Rb2ZnSiTe4 (I-42m)

Rb2ZnSiTe4 was modelled from Rb2ZnGeTe4 (I-42m; itself a constructed crystal) by replacing Ge by Si.

HSE06: hybrid DFT (our DFT code), gave the structure
r2SCAN: meta-GGA DFT (our DFT code), relaxed for itself
PET-OMAD-S: machine-learned potential, relaxed for itself
MS2: meta-GGA DFT (GPAW), at the HSE06 geometry

Computing times, on virtual CPUs of a shared AMD EPYC server
Method | k-points | One run
HSE06 (our DFT code) | 5×5×5 | 91 s on 4 CPUs
r2SCAN (our DFT code) | 5×5×5 | 62 s on 1 CPU
MS2 (GPAW) | 5×5×5 | not given
OFR2 (VASP) | 5×5×5 | not given
PBE0 (our DFT code) | 2×2×2 | 45 s on 1 CPU
PET-OMAD-S | n/a | under 1 s on 1 CPU
One run is the wall time to compute the 8-atom cell from scratch, at fixed geometry with those k-points, plus any analysis of its bands, orbitals and charges, which differs between methods. Semilocal runs correct the energies, forces and stresses of PBE0 (our DFT code) for a coarse k-mesh, and a single run's time leaves them out.

Spin-orbit coupling is left out of the properties listed below, though the crystal holds Te.

{"space_group": "I-42m (No. 121)", "abc_angstrom": [8.888, 8.888, 7.043], "angles": [90, 90, 90], "sites": [["Zn", "2a", 0, 0, 0], ["Si", "2b", 0, 0, 0.5], ["Rb", "4c", 0, 0.5, 0], ["Te", "8i", 0.3455, 0.3455, 0.231]]}

Zn has 4 Te at 2.71 Å; Si has 4 Te at 2.53 Å.

Property | Method and value
Band gap (eV) | HSE06 gives 1.94, r2SCAN gives 1.44, MS2 gives 1.55
Formation energy (eV/atom) | HSE06 gives −0.718, r2SCAN gives −0.749, PET-OMAD-S gives −0.575
Volume per atom (Å³) | HSE06 gives 34.77, r2SCAN gives 34.34, PET-OMAD-S gives 32.44
Bulk modulus (GPa) | PET-OMAD-S gives 19
Harmonic-mean electron mass (m_e) | r2SCAN gives 0.388
Harmonic-mean hole mass (m_e) | r2SCAN gives 0.72

In HSE06 the gap is indirect. PBE0 typically makes a semiconductor's gap 0.5 eV too wide. The hybrid PBE0 in our DFT code disagrees on the band gap, giving 2.61 eV. PBEsol in our DFT code disagrees on the band gap, giving 0.95 eV.

At 0 K, HSE06 finds no imaginary vibration at the zone centre.